Relaxed structures from a DFT study of atomic Cl adsorbed on bare α-quartz SiO2(0001), closed by siloxane bridges

They can include metastable forms and reference structures, such as a clean host or a free molecule. Learned potentials proposed many of the starting structures, and made any amorphous part.

A slab (ClH14O77Si35, net moment 1 μB), relaxed in r2SCAN+rVV10 with the first 56 atoms held:
127
Lattice="12.8783 0 0 -6.4392 11.153 0 0 0 25" pbc="T T F"
O 4.898 0.035 5
H 0.004 0.703 5.009
O 0.299 1.628 5
H 8.283 2.296 5.009
O 8.578 3.221 5
H 3.683 3.89 5.009
O 3.978 4.815 5
H -0.916 5.483 5.009
O -0.621 6.408 5
H 7.363 7.076 5.009
O 7.658 8.001 5
H 2.764 8.669 5.009
O 3.058 9.595 5
H -1.836 10.263 5.009
H 6.634 0.006 5.192
H 2.035 1.599 5.192
H 10.314 3.192 5.192
H 5.714 4.786 5.192
H 1.115 6.379 5.192
H -3.485 7.972 5.192
H 4.794 9.565 5.192
O 7.541 0.274 5.441
O 2.942 1.867 5.441
O -1.658 3.46 5.441
O 6.621 5.053 5.441
O 2.022 6.647 5.441
O -2.578 8.24 5.441
O 5.701 9.833 5.441
Si 4.106 0.968 6.098
Si -0.493 2.562 6.098
Si 7.786 4.155 6.098
Si 3.187 5.748 6.098
Si -1.413 7.341 6.098
Si 6.866 8.935 6.098
Si 2.267 10.528 6.098
O 9.677 0.513 6.697
O 5.077 2.107 6.697
O 0.478 3.7 6.697
O 8.757 5.293 6.697
O 4.157 6.887 6.697
O -0.442 8.48 6.697
O -5.042 10.073 6.697
O -0.869 1.538 7.291
O 7.41 3.131 7.291
O 2.81 4.724 7.291
O -1.789 6.317 7.291
O 6.49 7.911 7.291
O 1.891 9.504 7.291
O -2.709 11.097 7.291
Si 10.744 0.739 7.89
Si 6.144 2.333 7.89
Si 1.545 3.926 7.89
Si -3.054 5.519 7.89
Si 5.224 7.113 7.89
Si 0.625 8.706 7.89
Si -3.974 10.299 7.89
O 6.543 0.88 8.456
O 1.945 2.474 8.457
O 10.225 4.067 8.457
O 5.623 5.66 8.457
O 1.026 7.252 8.452
O -3.575 8.846 8.456
O 4.706 10.44 8.456
O 10.153 1.574 9.133
O 5.553 3.168 9.134
O 0.953 4.76 9.134
O -3.644 6.354 9.134
O 4.633 7.948 9.134
O 0.037 9.54 9.136
O -4.564 11.134 9.133
Si 1.863 1.481 9.719
Si 10.141 3.074 9.718
Si 5.54 4.668 9.719
Si 0.941 6.26 9.712
Si -3.659 7.854 9.718
Si 4.622 9.448 9.718
Si 0.022 11.041 9.719
O 7.704 0.247 10.688
O 0.55 1.587 10.668
O 3.106 1.836 10.689
O 8.829 3.182 10.667
O -1.493 3.428 10.688
O 4.227 4.773 10.668
O 6.783 5.023 10.689
O -0.374 6.368 10.659
O 2.183 6.617 10.683
O 7.907 7.959 10.667
O -2.416 8.211 10.688
O 3.31 9.555 10.667
O 5.866 9.804 10.688
O -1.29 11.146 10.668
Si 7.83 0.321 12.304
Si 0.509 1.433 12.293
Si 3.232 1.91 12.304
Si 8.786 3.028 12.293
Si -1.367 3.503 12.303
Si 4.186 4.618 12.294
Si 6.91 5.099 12.305
Si -0.426 6.21 12.28
Si 2.323 6.693 12.295
Si 7.864 7.807 12.292
Si -2.291 8.289 12.304
Si 3.267 9.405 12.293
Si 5.991 9.879 12.303
Si -1.332 10.993 12.293
O 8.863 1.477 12.706
O 4.262 3.068 12.708
O -0.334 4.663 12.7
O 7.942 6.256 12.707
O 3.345 7.851 12.702
O -1.254 9.441 12.704
O -5.854 11.034 12.706
O -1.764 6.868 12.849
O 1.918 10.056 12.85
O 3.759 0.494 12.853
O 6.377 0.601 12.932
O -0.838 2.089 12.855
O 1.778 2.192 12.933
O 7.44 3.683 12.854
O 10.058 3.787 12.932
O 2.837 5.277 12.851
O 5.456 5.379 12.934
O 0.854 6.983 12.907
O 6.516 8.461 12.852
O -3.745 8.568 12.932
O 4.538 10.162 12.932
Cl 0.74 7.748 15.413

A slab (ClH14O77Si35, net moment 1 μB), relaxed in r2SCAN+rVV10 with the first 56 atoms held:
127
Lattice="12.8783 0 0 -6.4392 11.153 0 0 0 25" pbc="T T F"
O 4.898 0.035 5
H 0.004 0.703 5.009
O 0.299 1.628 5
H 8.283 2.296 5.009
O 8.578 3.221 5
H 3.683 3.89 5.009
O 3.978 4.815 5
H -0.916 5.483 5.009
O -0.621 6.408 5
H 7.363 7.076 5.009
O 7.658 8.001 5
H 2.764 8.669 5.009
O 3.058 9.595 5
H -1.836 10.263 5.009
H 6.634 0.006 5.192
H 2.035 1.599 5.192
H 10.314 3.192 5.192
H 5.714 4.786 5.192
H 1.115 6.379 5.192
H -3.485 7.972 5.192
H 4.794 9.565 5.192
O 7.541 0.274 5.441
O 2.942 1.867 5.441
O -1.658 3.46 5.441
O 6.621 5.053 5.441
O 2.022 6.647 5.441
O -2.578 8.24 5.441
O 5.701 9.833 5.441
Si 4.106 0.968 6.098
Si -0.493 2.562 6.098
Si 7.786 4.155 6.098
Si 3.187 5.748 6.098
Si -1.413 7.341 6.098
Si 6.866 8.935 6.098
Si 2.267 10.528 6.098
O 9.677 0.513 6.697
O 5.077 2.107 6.697
O 0.478 3.7 6.697
O 8.757 5.293 6.697
O 4.157 6.887 6.697
O -0.442 8.48 6.697
O -5.042 10.073 6.697
O -0.869 1.538 7.291
O 7.41 3.131 7.291
O 2.81 4.724 7.291
O -1.789 6.317 7.291
O 6.49 7.911 7.291
O 1.891 9.504 7.291
O -2.709 11.097 7.291
Si 10.744 0.739 7.89
Si 6.144 2.333 7.89
Si 1.545 3.926 7.89
Si -3.054 5.519 7.89
Si 5.224 7.113 7.89
Si 0.625 8.706 7.89
Si -3.974 10.299 7.89
O 6.546 0.88 8.455
O 1.943 2.472 8.454
O 10.224 4.067 8.457
O 5.623 5.66 8.457
O 1.024 7.254 8.458
O -3.574 8.847 8.457
O 4.705 10.44 8.457
O 10.153 1.574 9.133
O 5.555 3.167 9.135
O 0.956 4.76 9.134
O -3.646 6.354 9.133
O 4.634 7.948 9.134
O 0.036 9.541 9.134
O -4.564 11.133 9.134
Si 1.859 1.481 9.716
Si 10.141 3.074 9.719
Si 5.542 4.668 9.719
Si 0.942 6.261 9.719
Si -3.658 7.854 9.719
Si 4.621 9.448 9.72
Si 0.024 11.042 9.716
O 7.703 0.245 10.69
O 0.549 1.586 10.668
O 3.106 1.841 10.683
O 8.828 3.179 10.668
O -1.494 3.429 10.689
O 4.231 4.772 10.67
O 6.786 5.024 10.689
O -0.37 6.365 10.669
O 2.186 6.615 10.69
O 7.907 7.961 10.667
O -2.414 8.207 10.689
O 3.308 9.554 10.668
O 5.864 9.803 10.69
O -1.292 11.147 10.663
Si 7.83 0.321 12.306
Si 0.504 1.432 12.294
Si 3.225 1.925 12.296
Si 8.786 3.028 12.294
Si -1.368 3.505 12.304
Si 4.189 4.622 12.295
Si 6.913 5.1 12.304
Si -0.413 6.212 12.294
Si 2.312 6.692 12.305
Si 7.866 7.808 12.293
Si -2.289 8.281 12.305
Si 3.265 9.401 12.293
Si 5.99 9.878 12.306
Si -1.326 10.986 12.285
O 8.86 1.477 12.71
O 4.265 3.068 12.707
O -0.335 4.66 12.707
O 7.945 6.256 12.706
O 3.342 7.849 12.707
O -1.255 9.439 12.703
O -5.854 11.034 12.707
O 3.748 0.489 12.827
O 6.372 0.601 12.931
O -0.842 2.087 12.854
O 1.775 2.195 12.931
O 7.439 3.683 12.854
O 10.057 3.786 12.933
O 2.841 5.275 12.855
O 5.459 5.38 12.935
O -1.76 6.866 12.855
O 0.858 6.971 12.934
O 6.517 8.461 12.854
O -3.742 8.568 12.931
O 1.918 10.056 12.854
O 4.536 10.159 12.934
Cl 3.409 0.069 15.4

A slab (ClH14O77Si35, net moment 1 μB), relaxed in r2SCAN+rVV10 with the first 56 atoms held:
127
Lattice="12.8783 0 0 -6.4392 11.153 0 0 0 25" pbc="T T F"
O 4.898 0.035 5
H 0.004 0.703 5.009
O 0.299 1.628 5
H 8.283 2.296 5.009
O 8.578 3.221 5
H 3.683 3.89 5.009
O 3.978 4.815 5
H -0.916 5.483 5.009
O -0.621 6.408 5
H 7.363 7.076 5.009
O 7.658 8.001 5
H 2.764 8.669 5.009
O 3.058 9.595 5
H -1.836 10.263 5.009
H 6.634 0.006 5.192
H 2.035 1.599 5.192
H 10.314 3.192 5.192
H 5.714 4.786 5.192
H 1.115 6.379 5.192
H -3.485 7.972 5.192
H 4.794 9.565 5.192
O 7.541 0.274 5.441
O 2.942 1.867 5.441
O -1.658 3.46 5.441
O 6.621 5.053 5.441
O 2.022 6.647 5.441
O -2.578 8.24 5.441
O 5.701 9.833 5.441
Si 4.106 0.968 6.098
Si -0.493 2.562 6.098
Si 7.786 4.155 6.098
Si 3.187 5.748 6.098
Si -1.413 7.341 6.098
Si 6.866 8.935 6.098
Si 2.267 10.528 6.098
O 9.677 0.513 6.697
O 5.077 2.107 6.697
O 0.478 3.7 6.697
O 8.757 5.293 6.697
O 4.157 6.887 6.697
O -0.442 8.48 6.697
O -5.042 10.073 6.697
O -0.869 1.538 7.291
O 7.41 3.131 7.291
O 2.81 4.724 7.291
O -1.789 6.317 7.291
O 6.49 7.911 7.291
O 1.891 9.504 7.291
O -2.709 11.097 7.291
Si 10.744 0.739 7.89
Si 6.144 2.333 7.89
Si 1.545 3.926 7.89
Si -3.054 5.519 7.89
Si 5.224 7.113 7.89
Si 0.625 8.706 7.89
Si -3.974 10.299 7.89
O 6.543 0.881 8.457
O 1.947 2.473 8.455
O 10.222 4.065 8.454
O 5.624 5.661 8.457
O 1.024 7.253 8.457
O -3.575 8.847 8.457
O 4.706 10.44 8.457
O 10.153 1.573 9.134
O 5.553 3.168 9.133
O 0.956 4.76 9.135
O -3.643 6.353 9.134
O 4.632 7.948 9.133
O 0.035 9.541 9.133
O -4.563 11.134 9.134
Si 1.864 1.482 9.716
Si 10.138 3.074 9.716
Si 5.541 4.668 9.719
Si 0.943 6.261 9.719
Si -3.657 7.854 9.719
Si 4.621 9.447 9.719
Si 0.021 11.041 9.719
O 7.703 0.244 10.69
O 0.548 1.587 10.663
O 3.104 1.839 10.69
O 8.828 3.18 10.668
O -1.494 3.434 10.683
O 4.229 4.773 10.669
O 6.785 5.023 10.689
O -0.369 6.365 10.67
O 2.186 6.617 10.689
O 7.909 7.959 10.668
O -2.413 8.208 10.69
O 3.308 9.554 10.667
O 5.865 9.8 10.689
O -1.292 11.147 10.668
Si 7.83 0.318 12.306
Si 0.514 1.426 12.285
Si 3.23 1.914 12.306
Si 8.783 3.025 12.294
Si -1.374 3.518 12.296
Si 4.186 4.621 12.294
Si 6.911 5.098 12.304
Si -0.41 6.215 12.295
Si 2.314 6.694 12.305
Si 7.866 7.805 12.294
Si -2.288 8.285 12.305
Si 3.266 9.402 12.293
Si 5.99 9.874 12.305
Si -1.334 10.994 12.294
O 8.864 1.474 12.706
O 4.261 3.07 12.71
O -0.334 4.661 12.707
O 7.944 6.253 12.707
O 3.345 7.85 12.706
O -1.258 9.443 12.708
O -5.854 11.031 12.703
O -0.851 2.082 12.827
O 3.757 0.497 12.854
O 6.376 0.6 12.934
O 1.773 2.194 12.931
O 7.437 3.68 12.854
O 10.054 3.788 12.931
O 2.84 5.277 12.854
O 5.457 5.38 12.934
O -1.758 6.868 12.855
O 0.86 6.973 12.935
O 6.519 8.459 12.855
O -3.742 8.564 12.934
O 1.918 10.054 12.854
O 4.537 10.161 12.931
Cl 11.689 1.649 15.397

A slab (ClH14O77Si35, net moment 1 μB), relaxed in r2SCAN+rVV10 with the first 56 atoms held:
127
Lattice="12.8783 0 0 -6.4392 11.153 0 0 0 25" pbc="T T F"
O 4.898 0.035 5
H 0.004 0.703 5.009
O 0.299 1.628 5
H 8.283 2.296 5.009
O 8.578 3.221 5
H 3.683 3.89 5.009
O 3.978 4.815 5
H -0.916 5.483 5.009
O -0.621 6.408 5
H 7.363 7.076 5.009
O 7.658 8.001 5
H 2.764 8.669 5.009
O 3.058 9.595 5
H -1.836 10.263 5.009
H 6.634 0.006 5.192
H 2.035 1.599 5.192
H 10.314 3.192 5.192
H 5.714 4.786 5.192
H 1.115 6.379 5.192
H -3.485 7.972 5.192
H 4.794 9.565 5.192
O 7.541 0.274 5.441
O 2.942 1.867 5.441
O -1.658 3.46 5.441
O 6.621 5.053 5.441
O 2.022 6.647 5.441
O -2.578 8.24 5.441
O 5.701 9.833 5.441
Si 4.106 0.968 6.098
Si -0.493 2.562 6.098
Si 7.786 4.155 6.098
Si 3.187 5.748 6.098
Si -1.413 7.341 6.098
Si 6.866 8.935 6.098
Si 2.267 10.528 6.098
O 9.677 0.513 6.697
O 5.077 2.107 6.697
O 0.478 3.7 6.697
O 8.757 5.293 6.697
O 4.157 6.887 6.697
O -0.442 8.48 6.697
O -5.042 10.073 6.697
O -0.869 1.538 7.291
O 7.41 3.131 7.291
O 2.81 4.724 7.291
O -1.789 6.317 7.291
O 6.49 7.911 7.291
O 1.891 9.504 7.291
O -2.709 11.097 7.291
Si 10.744 0.739 7.89
Si 6.144 2.333 7.89
Si 1.545 3.926 7.89
Si -3.054 5.519 7.89
Si 5.224 7.113 7.89
Si 0.625 8.706 7.89
Si -3.974 10.299 7.89
O 6.543 0.88 8.457
O 1.944 2.474 8.458
O 10.225 4.067 8.457
O 5.623 5.661 8.457
O 1.027 7.253 8.454
O -3.576 8.845 8.454
O 4.705 10.44 8.457
O 10.152 1.574 9.133
O 5.554 3.168 9.133
O 0.956 4.761 9.134
O -3.644 6.353 9.134
O 4.633 7.948 9.134
O 0.036 9.54 9.135
O -4.563 11.133 9.134
Si 1.862 1.481 9.72
Si 10.14 3.074 9.719
Si 5.54 4.668 9.719
Si 0.945 6.262 9.716
Si -3.66 7.854 9.716
Si 4.622 9.448 9.719
Si 0.023 11.041 9.719
O 7.705 0.244 10.689
O 0.55 1.585 10.669
O 3.106 1.835 10.69
O 8.827 3.181 10.667
O -1.494 3.426 10.689
O 4.227 4.774 10.668
O 6.783 5.024 10.69
O -0.372 6.367 10.662
O 2.184 6.619 10.69
O 7.909 7.959 10.668
O -2.414 8.214 10.683
O 3.309 9.553 10.669
O 5.865 9.802 10.689
O -1.289 11.145 10.67
Si 7.833 0.321 12.305
Si 0.507 1.432 12.294
Si 3.232 1.912 12.305
Si 8.786 3.029 12.293
Si -1.369 3.501 12.305
Si 4.185 4.621 12.294
Si 6.91 5.098 12.306
Si -0.406 6.206 12.284
Si 2.311 6.694 12.306
Si 7.864 7.805 12.294
Si -2.294 8.298 12.296
Si 3.267 9.401 12.294
Si 5.991 9.878 12.305
Si -1.33 10.995 12.296
O 8.865 1.477 12.706
O 4.262 3.07 12.708
O -0.334 4.659 12.702
O 7.944 6.254 12.706
O 3.341 7.85 12.71
O -1.254 9.441 12.708
O -5.854 11.033 12.707
O -1.771 6.861 12.826
O 3.761 0.495 12.855
O 6.379 0.6 12.935
O -0.84 2.086 12.855
O 1.778 2.191 12.934
O 7.437 3.681 12.854
O 10.056 3.788 12.931
O 2.838 5.277 12.854
O 5.456 5.38 12.934
O 0.853 6.974 12.931
O 6.517 8.46 12.854
O -3.744 8.567 12.931
O 1.92 10.056 12.854
O 4.538 10.159 12.934
Cl -2.073 6.445 15.402

A slab (ClH14O77Si35, net moment 1 μB), relaxed in r2SCAN+rVV10 with the first 56 atoms held:
127
Lattice="12.8783 0 0 -6.4392 11.153 0 0 0 25" pbc="T T F"
O 4.898 0.035 5
H 0.004 0.703 5.009
O 0.299 1.628 5
H 8.283 2.296 5.009
O 8.578 3.221 5
H 3.683 3.89 5.009
O 3.978 4.815 5
H -0.916 5.483 5.009
O -0.621 6.408 5
H 7.363 7.076 5.009
O 7.658 8.001 5
H 2.764 8.669 5.009
O 3.058 9.595 5
H -1.836 10.263 5.009
H 6.634 0.006 5.192
H 2.035 1.599 5.192
H 10.314 3.192 5.192
H 5.714 4.786 5.192
H 1.115 6.379 5.192
H -3.485 7.972 5.192
H 4.794 9.565 5.192
O 7.541 0.274 5.441
O 2.942 1.867 5.441
O -1.658 3.46 5.441
O 6.621 5.053 5.441
O 2.022 6.647 5.441
O -2.578 8.24 5.441
O 5.701 9.833 5.441
Si 4.106 0.968 6.098
Si -0.493 2.562 6.098
Si 7.786 4.155 6.098
Si 3.187 5.748 6.098
Si -1.413 7.341 6.098
Si 6.866 8.935 6.098
Si 2.267 10.528 6.098
O 9.677 0.513 6.697
O 5.077 2.107 6.697
O 0.478 3.7 6.697
O 8.757 5.293 6.697
O 4.157 6.887 6.697
O -0.442 8.48 6.697
O -5.042 10.073 6.697
O -0.869 1.538 7.291
O 7.41 3.131 7.291
O 2.81 4.724 7.291
O -1.789 6.317 7.291
O 6.49 7.911 7.291
O 1.891 9.504 7.291
O -2.709 11.097 7.291
Si 10.744 0.739 7.89
Si 6.144 2.333 7.89
Si 1.545 3.926 7.89
Si -3.054 5.519 7.89
Si 5.224 7.113 7.89
Si 0.625 8.706 7.89
Si -3.974 10.299 7.89
O 6.544 0.881 8.456
O 1.943 2.473 8.456
O 10.225 4.067 8.458
O 5.624 5.661 8.457
O 1.023 7.254 8.458
O -3.574 8.845 8.452
O 4.704 10.44 8.457
O 10.154 1.575 9.133
O 5.554 3.168 9.134
O 0.955 4.761 9.134
O -3.646 6.352 9.134
O 4.634 7.948 9.134
O 0.034 9.541 9.133
O -4.562 11.133 9.136
Si 1.862 1.481 9.719
Si 10.142 3.074 9.719
Si 5.541 4.668 9.719
Si 0.941 6.261 9.72
Si -3.659 7.853 9.712
Si 4.62 9.448 9.72
Si 0.023 11.042 9.718
O 7.705 0.244 10.689
O 0.55 1.585 10.669
O 3.105 1.84 10.689
O 8.829 3.18 10.668
O -1.493 3.429 10.69
O 4.23 4.775 10.669
O 6.786 5.023 10.689
O -0.371 6.366 10.67
O 2.184 6.616 10.691
O 7.905 7.961 10.66
O -2.415 8.209 10.683
O 3.308 9.553 10.668
O 5.863 9.804 10.691
O -1.29 11.148 10.667
Si 7.831 0.319 12.304
Si 0.508 1.432 12.295
Si 3.231 1.913 12.305
Si 8.787 3.026 12.294
Si -1.367 3.503 12.305
Si 4.187 4.621 12.294
Si 6.912 5.096 12.304
Si -0.413 6.211 12.295
Si 2.311 6.692 12.306
Si 7.853 7.803 12.281
Si -2.276 8.286 12.294
Si 3.265 9.4 12.294
Si 5.988 9.882 12.306
Si -1.332 10.998 12.293
O 8.864 1.474 12.707
O 4.264 3.069 12.707
O -0.337 4.66 12.71
O 7.945 6.256 12.702
O 3.342 7.849 12.708
O -1.253 9.444 12.702
O -5.854 11.034 12.707
O 3.758 0.495 12.851
O 6.377 0.602 12.933
O -0.84 2.086 12.854
O 1.777 2.194 12.934
O 7.441 3.682 12.856
O 10.057 3.785 12.934
O 2.841 5.276 12.856
O 5.459 5.379 12.934
O -1.763 6.87 12.851
O 0.856 6.971 12.935
O 6.515 8.461 12.851
O -3.745 8.577 12.905
O 1.917 10.055 12.854
O 4.535 10.16 12.935
Cl -3.848 9.306 15.413
